Relaxed point defects in Ta3AlC (Cmcm)

Each is one defect in a periodic cell, named by the atoms that it adds and removes. Nearby atoms may have rearranged, and its site needn't be the most stable one. Unless it was free, the lattice is the bulk crystal's, which may come from another functional.

Os in place of one Ta atom (Al12C12OsTa35), relaxed in r2SCAN:
60
Lattice="-9.4965 0 0 0 -10.9706 0 4.7483 5.4853 8.5082" pbc="T T T"
C -6.34 -10.949 0.007
C -3.148 -10.949 0.007
C -4.744 -5.526 0.001
C -7.899 -5.449 0.011
C -1.589 -5.449 0.011
C 0.004 -0.031 0.007
Ta -6.363 -6.967 0.422
Ta -3.125 -6.967 0.422
Ta 0.004 -6.843 0.377
Ta -7.89 -1.468 0.379
Ta -1.598 -1.467 0.379
Ta -4.744 -1.404 0.368
Al -8.13 -8.405 2.129
Al -1.358 -8.405 2.129
Al -4.744 -8.304 2.129
Ta -4.744 -5.07 2.128
Ta -7.905 -4.932 2.129
Ta -1.583 -4.932 2.129
Al -6.27 -2.804 2.129
Al -3.218 -2.804 2.129
Al 0.004 -2.766 2.128
Os 0.004 0.172 2.129
Ta -6.362 0.53 2.129
Ta -3.126 0.53 2.129
Ta -6.363 -6.967 3.835
Ta -3.125 -6.967 3.835
Ta 0.004 -6.844 3.88
Ta -1.598 -1.468 3.878
Ta 1.606 -1.468 3.878
Ta -4.744 -1.405 3.889
C -1.589 -5.449 4.246
C 1.597 -5.449 4.246
C -6.34 0.021 4.25
C -3.148 0.021 4.25
C -4.744 -5.526 4.256
C 0.004 -0.031 4.25
Ta -6.3 -4.034 4.628
Ta -3.189 -4.034 4.628
Ta 0.004 -3.965 4.648
Ta -1.536 1.438 4.608
Ta 1.544 1.438 4.608
Ta -4.744 1.491 4.633
Ta -4.744 -6.045 6.366
Ta -1.588 -5.912 6.381
Ta 1.596 -5.912 6.381
Al -1.641 -2.685 6.399
Al 1.649 -2.685 6.399
Al -4.744 -2.635 6.396
Ta 0.004 -0.559 6.399
Ta -3.152 -0.427 6.384
Ta 3.16 -0.427 6.384
Al -3.1 2.801 6.366
Al 3.108 2.801 6.366
Al 0.005 2.85 6.369
Ta 0.004 -3.995 8.132
Ta -4.744 1.52 8.118
Ta -1.551 1.451 8.137
Ta 1.56 1.451 8.137
Ta -3.204 -4.048 8.158
Ta 3.212 -4.048 8.158

Os in place of one Al atom (Al11C12OsTa36), relaxed in r2SCAN:
60
Lattice="-9.4965 0 0 0 -10.9706 0 4.7483 5.4853 8.5082" pbc="T T T"
C -4.748 -5.47 0.013
C -6.324 -0.005 0
C -3.173 -0.005 0
Ta 0 -6.975 0.383
Ta -6.311 -6.949 0.359
Ta -3.186 -6.949 0.359
Ta -4.748 -1.489 0.424
Ta -7.952 -1.428 0.372
Ta -1.544 -1.428 0.372
Al -7.879 -8.28 2.127
Al -4.748 -8.298 2.127
Al -1.617 -8.28 2.127
Ta -7.928 -5.087 2.127
Ta -1.569 -5.087 2.127
Ta -4.748 -4.914 2.127
Al -6.453 -2.821 2.127
Al -3.043 -2.821 2.127
Os 0 -2.792 2.127
Ta -6.333 0.468 2.127
Ta -3.163 0.468 2.127
Ta 0 0.547 2.127
Ta -4.748 -1.489 3.831
Ta 0 -6.975 3.871
Ta -6.311 -6.949 3.896
Ta -3.186 -6.949 3.896
Ta -1.544 -1.428 3.882
Ta 1.544 -1.428 3.882
C -4.748 -5.47 4.241
C -1.585 -5.496 4.26
C 1.585 -5.496 4.26
C -6.324 -0.005 4.254
C -3.173 -0.005 4.254
C 0 0.05 4.262
Ta 0 -4.071 4.589
Ta -6.347 -4.023 4.643
Ta -3.149 -4.023 4.643
Ta -4.748 1.447 4.599
Ta -1.604 1.481 4.645
Ta 1.604 1.481 4.645
Ta -1.589 -5.996 6.384
Ta 1.589 -5.996 6.384
Ta -4.748 -5.914 6.377
Al -4.748 -2.683 6.366
Al -1.531 -2.675 6.364
Al 1.531 -2.675 6.364
Ta -3.159 -0.51 6.378
Ta 3.159 -0.51 6.378
Ta 0 -0.429 6.386
Al -3.217 2.811 6.398
Al 0 2.802 6.397
Al 3.217 2.811 6.398
Ta -3.144 -4.004 8.118
Ta 3.144 -4.004 8.118
Ta -1.599 1.462 8.12
Ta 1.599 1.462 8.12
Ta 0 -4.038 8.164
Ta -4.748 1.414 8.173
C -4.748 -5.435 8.5
C -3.164 -0.011 8.503
C 3.164 -0.011 8.503

Os in place of one C atom (Al12C11OsTa36), relaxed in r2SCAN:
60
Lattice="-9.4965 0 0 0 -10.9706 0 4.7483 5.4853 8.5082" pbc="T T T"
C -7.903 -5.498 0.018
C -1.585 -5.497 0.018
C -4.744 -5.394 0.126
Os 0.004 -9.87 0.252
Ta -7.934 -1.41 0.319
Ta -1.555 -1.411 0.319
Ta 0.004 -6.956 0.35
Ta -6.279 -6.9 0.392
Ta -3.209 -6.9 0.392
Ta -4.744 -1.534 0.409
Al -7.961 -8.412 2.048
Al -1.528 -8.412 2.048
Al -4.744 -8.387 2.084
Ta -7.923 -5.055 2.143
Ta -1.565 -5.055 2.143
Al -6.443 -2.777 2.131
Al -3.045 -2.777 2.131
Al 0.004 -2.798 2.143
Ta -6.342 0.387 2.118
Ta -3.147 0.387 2.118
Ta -4.744 -4.841 2.186
Ta 0.004 0.205 2.447
Ta -6.301 -6.961 3.834
Ta -3.187 -6.961 3.834
Ta 0.004 -7.02 3.812
Ta -4.744 -1.527 3.841
Ta -1.579 -1.477 3.95
Ta 1.587 -1.477 3.95
C -1.591 -5.552 4.266
C 1.6 -5.552 4.266
C -4.744 -5.48 4.269
C -6.327 -0.045 4.27
C -3.161 -0.045 4.27
C 0.004 0.015 4.473
Ta -4.744 1.382 4.568
Ta -1.627 1.479 4.644
Ta 1.635 1.479 4.644
Ta 0.004 -4.18 4.687
Ta -6.393 -4.005 4.683
Ta -3.095 -4.005 4.683
Al -1.296 -2.474 6.302
Al 1.305 -2.474 6.302
Ta -1.58 -6.176 6.351
Ta 1.589 -6.176 6.351
Ta -4.744 -5.804 6.421
Al -4.744 -2.757 6.402
Ta -3.157 -0.565 6.4
Ta 3.165 -0.565 6.4
Al 0.004 2.705 6.39
Al -3.296 2.796 6.356
Al 3.304 2.796 6.356
Ta 0.004 -0.194 6.506
Ta -2.686 -3.916 7.764
Ta 2.694 -3.916 7.764
Ta 0.004 -4.106 8.099
Ta -4.744 1.409 8.149
Ta -1.646 1.522 8.145
Ta 1.655 1.522 8.145
C -1.527 5.395 8.474
C 1.535 5.395 8.474
